Relaxed surfaces of ZnN6 (P21/c)

Miller indices refer to the conventional cell with roughly a = 3.5 Å, b = 16.3 Å, c = 7.4 Å, beta = 111.7°. A slab's termination, or an adsorbate's site, needn't be the most stable one. Unless it was free, the lattice is the bulk crystal's, which may come from another functional.

A (010) slab (24 N and 4 Zn atoms), relaxed in r2SCAN+rVV10:
28
Lattice="3.4334 0 0 0.7898 6.7777 0 0 0 30.3142" pbc="T T F"
N 2.574 4.2 7.056
N 2.57 4.929 7.92
N 2.57 5.73 8.856
N 0.956 3.188 9.674
Zn 0.858 6.055 9.784
N 0.536 2.21 10.084
N 3.518 1.182 10.527
N 0.674 5.602 11.75
N 3.658 4.594 12.239
Zn 3.33 0.701 12.495
N 3.241 3.641 12.701
N 1.613 1.145 13.361
N 1.684 1.817 14.374
N 3.89 5.837 15.002
N 1.778 2.449 15.312
N 3.796 5.206 15.941
N 3.725 4.534 16.953
N 1.129 0.252 17.613
Zn 2.008 4.09 17.819
N 1.546 1.205 18.075
N 1.996 2.214 18.564
N 2.197 4.571 19.787
N 2.648 5.599 20.231
Zn 2.18 2.666 20.53
N 3.068 6.577 20.64
N 0.458 2.341 21.459
N 0.459 1.541 22.394
N 0.463 0.811 23.258

A (011) slab (48 N and 8 Zn atoms), relaxed in r2SCAN+rVV10:
56
Lattice="3.4334 0 0 0.7898 17.4248 0 0 0 27.9372" pbc="T T F"
N 1.034 8.999 7.366
N 1.769 3.562 7.739
N 1.746 2.59 8.319
N 1.49 8.93 8.4
N 3.077 14.617 8.813
N 1.73 1.535 8.949
N 3.535 15.464 9.412
N 1.993 8.851 9.512
Zn 3.448 0.897 9.734
N 4.036 16.354 10.075
N 0.19 3.899 10.451
N 0.309 5.027 10.47
N 0.399 6.244 10.484
Zn 2.112 7.237 10.699
Zn 2.095 10.257 10.929
N 3.81 11.268 10.934
N 3.865 12.423 11.325
N 3.944 13.493 11.69
N 0.107 0.97 11.753
Zn 4.122 16.405 12.09
N 2.209 8.635 12.156
N 0.58 1.809 12.477
N 2.402 15.777 12.857
N 2.41 5.547 13.109
N 1.021 2.608 13.158
N 2.631 8.582 13.285
N 1.99 11.52 13.584
N 2.488 15.123 13.875
N 2.525 4.938 14.062
N 3.023 8.541 14.353
N 2.382 11.479 14.653
N 3.202 0.028 14.779
N 2.603 14.514 14.828
N 2.611 4.284 15.08
N 0.209 0.827 15.46
Zn 0.891 3.656 15.847
N 2.804 11.426 15.782
N 0.683 1.666 16.185
N 1.069 6.568 16.247
N 1.147 7.638 16.613
N 1.203 8.794 17.003
Zn 2.918 9.804 17.008
Zn 2.901 12.824 17.239
N 1.18 13.817 17.453
N 1.27 15.034 17.467
N 1.39 16.162 17.487
N 0.977 3.707 17.862
Zn 0.775 1.739 18.203
N 3.02 11.21 18.426
N 1.478 4.597 18.525
N 2.493 1.102 18.988
N 1.936 5.445 19.124
N 3.523 11.132 19.537
N 2.477 0.046 19.618
N 3.244 16.499 20.198
N 0.546 11.062 20.571

A (001) slab (48 N and 8 Zn atoms), relaxed in r2SCAN+rVV10:
56
Lattice="3.4334 0 0 0 16.0526 0 0 0 30.4025" pbc="T T F"
N 2.467 14.544 6.994
N 2.922 14.969 7.939
N 1.869 4.558 8.832
N 1.856 3.43 8.938
N 3.423 15.428 8.956
N 1.848 2.208 9.055
Zn 0.132 1.3 9.503
N 0.893 9.833 10.528
Zn 0.079 14.607 10.787
N 1.797 13.669 11.172
N 0.222 0.489 11.358
N 0.203 3.669 11.371
N 1.351 9.262 11.394
N 0.266 4.732 11.762
N 1.825 12.76 11.987
N 0.315 5.876 12.181
N 1.852 8.676 12.337
N 0.683 0.952 12.371
Zn 2.031 6.725 12.748
N 1.864 11.919 12.746
N 1.111 1.401 13.326
N 3.401 14.448 13.776
Zn 1.951 9.378 14.222
N 2.449 4.138 14.377
N 2.116 7.383 14.65
N 0.23 10.247 14.684
N 0.36 14.908 14.741
N 2.577 3.214 15.025
N 0.324 11.24 15.377
N 2.671 2.221 15.719
N 2.541 6.882 15.662
N 0.786 15.41 15.753
N 0.452 12.164 16.026
Zn 0.95 1.352 16.18
N 2.934 6.422 16.627
N 1.791 9.427 17.077
N 1.038 3.893 17.656
Zn 0.871 14.751 17.654
N 2.219 8.979 18.032
N 1.049 0.65 18.065
N 2.587 13.903 18.222
N 1.076 4.734 18.415
N 2.635 12.758 18.64
N 1.551 1.236 19.008
N 2.68 8.515 19.045
N 2.698 11.695 19.031
N 1.105 5.643 19.23
Zn 2.822 6.58 19.616
N 2.008 1.806 19.875
Zn 2.769 9.326 20.9
N 1.053 10.234 21.348
N 2.912 7.402 21.447
N 1.045 11.457 21.464
N 1.033 12.585 21.57
N 3.413 6.943 22.463
N 0.435 6.518 23.409

A (012) slab (96 N and 16 Zn atoms), relaxed in r2SCAN+rVV10 with the first 74 atoms held:
112
Lattice="3.4334 0 0 0.7898 32.8128 0 0 0 32.199" pbc="T T F"
N 3.682 15.59 11.621
N 1.943 26.519 11.8
N 2.426 30.871 11.8
N 2.587 19.048 11.966
N 0.541 1.516 12.145
Zn 2.032 10.028 12.283
N 0.315 10.966 12.539
N 0.699 16.269 12.512
Zn 0.869 18.293 12.579
N 2.499 30.021 12.668
N 2.361 26.27 12.83
N 0.958 2.16 12.987
N 0.387 12.094 12.989
N 2.202 8.203 13.163
N 0.483 13.142 13.414
N 2.595 29.234 13.48
N 2.418 4.979 13.602
N 1.097 21.07 13.668
N 2.811 26.01 13.919
N 1.192 22.118 14.093
N 4.055 32.053 14.095
N 2.652 7.942 14.252
N 2.514 4.192 14.414
Zn 0.71 15.919 14.502
N 1.265 23.247 14.543
N 0.88 17.944 14.57
Zn 2.981 24.185 14.799
N 1.039 32.697 14.937
N 1.943 10.812 15.116
N 2.426 15.164 15.116
N 2.587 3.342 15.282
N 3.07 7.694 15.282
N 1.331 18.623 15.461
Zn 2.822 27.134 15.598
N 0.699 0.563 15.828
Zn 0.869 2.587 15.895
N 1.105 28.073 15.854
N 2.499 14.314 15.984
N 2.361 10.564 16.146
N 1.748 19.266 16.302
N 1.177 29.201 16.305
N 2.992 25.31 16.478
N 1.273 30.249 16.73
N 2.595 13.528 16.796
N 3.208 22.085 16.917
N 1.097 5.364 16.984
N 2.811 10.303 17.235
N 1.192 6.412 17.409
N 0.621 16.347 17.411
N 3.442 25.049 17.567
N 3.304 21.298 17.73
Zn 0.71 0.213 17.818
N 0.88 2.237 17.886
N 1.265 7.54 17.859
Zn 2.981 8.479 18.115
N 1.039 16.99 18.253
N 2.733 27.919 18.432
N 3.216 32.271 18.432
N 3.376 20.448 18.597
N 3.86 24.8 18.597
N 1.331 2.916 18.776
Zn 2.822 11.428 18.914
N 1.489 17.669 19.143
N 1.105 12.366 19.17
Zn 1.659 19.693 19.211
N 3.289 31.421 19.3
N 3.15 27.67 19.462
N 1.748 3.56 19.618
N 1.177 13.494 19.62
N 2.992 9.603 19.794
N 1.273 14.542 20.045
N 3.384 30.634 20.112
N 1.886 22.47 20.3
N 3.6 27.41 20.551
N 3.148 30.66 7.505
N 1.795 4.187 7.849
N 1.776 3.114 8.213
N 3.602 31.301 8.32
N 0.975 9.475 8.535
N 1.764 1.951 8.608
N 4.102 31.989 9.199
Zn 0.05 1.173 9.254
N 1.435 9.213 9.535
N 0.175 3.9 10.556
N 1.944 8.931 10.611
N 0.29 4.999 10.814
N 3.262 14.935 10.795
N 2.635 21.177 10.946
N 0.378 6.185 11.084
Zn 4.141 31.655 11.183
N 0.084 0.846 11.255
N 2.608 20.154 11.429
Zn 2.092 7.125 11.465
N 1.948 23.499 20.772
N 3.498 9.342 20.877
Zn 1.49 17.363 21.151
N 1.691 19.356 21.197
N 1.996 24.604 21.29
Zn 3.715 25.598 21.46
N 3.211 16.616 21.824
N 0.522 9.101 21.884
N 2.191 20.069 22.049
N 3.194 15.493 22.323
Zn 3.57 28.514 22.261
N 1.857 29.47 22.567
N 1.842 30.698 22.564
N 1.819 31.831 22.56
N 3.17 14.458 22.781
N 2.647 20.75 22.833
N 3.725 26.714 23.127
N 0.791 26.447 24.21
N 1.244 26.198 25.217
